Relaxed structures: Ti6C5S

Hydrostatic pressure was applied to Ti6C5S. The atoms and the lattice relaxed at each pressure.

Ti6C5S (C2/m), at 3 GPa, relaxed in r2SCAN (VASP):
{"group": "C2/m", "cell": {"a": 5.434, "b": 9.394, "c": 5.411, "beta": 109.69}, "sites": [["C", "2a", 0, 0, 0], ["C", "4g", 0, 0.3359, 0], ["C", "4h", 0, 0.1674, 0.5], ["S", "2d", 0, 0.5, 0.5], ["Ti", "4i", 0.2325, 0, 0.766], ["Ti", "8j", 0.2334, 0.1793, 0.2402]]}

Ti6C5S (C2/m), at 3 GPa, relaxed in PBEsol (ABINIT):
{"group": "C2/m", "cell": {"a": 5.389, "b": 9.31, "c": 5.366, "beta": 109.67}, "sites": [["C", "2a", 0, 0, 0], ["C", "4g", 0, 0.3366, 0], ["C", "4h", 0, 0.1673, 0.5], ["S", "2d", 0, 0.5, 0.5], ["Ti", "4i", 0.233, 0, 0.7645], ["Ti", "8j", 0.2343, 0.1786, 0.2399]]}

Ti6C5S (C2/m), at 6 GPa, relaxed in r2SCAN (VASP):
{"group": "C2/m", "cell": {"a": 5.412, "b": 9.356, "c": 5.39, "beta": 109.68}, "sites": [["C", "2a", 0, 0, 0], ["C", "4g", 0, 0.336, 0], ["C", "4h", 0, 0.1674, 0.5], ["S", "2d", 0, 0.5, 0.5], ["Ti", "4i", 0.2327, 0, 0.7657], ["Ti", "8j", 0.2337, 0.1791, 0.2402]]}

Ti6C5S (C2/m), at 6 GPa, relaxed in PBEsol (ABINIT):
{"group": "C2/m", "cell": {"a": 5.367, "b": 9.273, "c": 5.345, "beta": 109.66}, "sites": [["C", "2a", 0, 0, 0], ["C", "4g", 0, 0.3367, 0], ["C", "4h", 0, 0.1673, 0.5], ["S", "2d", 0, 0.5, 0.5], ["Ti", "4i", 0.2331, 0, 0.7642], ["Ti", "8j", 0.2345, 0.1784, 0.2399]]}

Ti6C5S (C2/m), at 9 GPa, relaxed in r2SCAN (VASP):
{"group": "C2/m", "cell": {"a": 5.391, "b": 9.319, "c": 5.369, "beta": 109.68}, "sites": [["C", "2a", 0, 0, 0], ["C", "4g", 0, 0.3362, 0], ["C", "4h", 0, 0.1674, 0.5], ["S", "2d", 0, 0.5, 0.5], ["Ti", "4i", 0.2328, 0, 0.7654], ["Ti", "8j", 0.2339, 0.1789, 0.2401]]}

Ti6C5S (C2/m), at 9 GPa, relaxed in PBEsol (ABINIT):
{"group": "C2/m", "cell": {"a": 5.347, "b": 9.238, "c": 5.325, "beta": 109.65}, "sites": [["C", "2a", 0, 0, 0], ["C", "4g", 0, 0.3368, 0], ["C", "4h", 0, 0.1673, 0.5], ["S", "2d", 0, 0.5, 0.5], ["Ti", "4i", 0.2333, 0, 0.764], ["Ti", "8j", 0.2346, 0.1783, 0.2399]]}
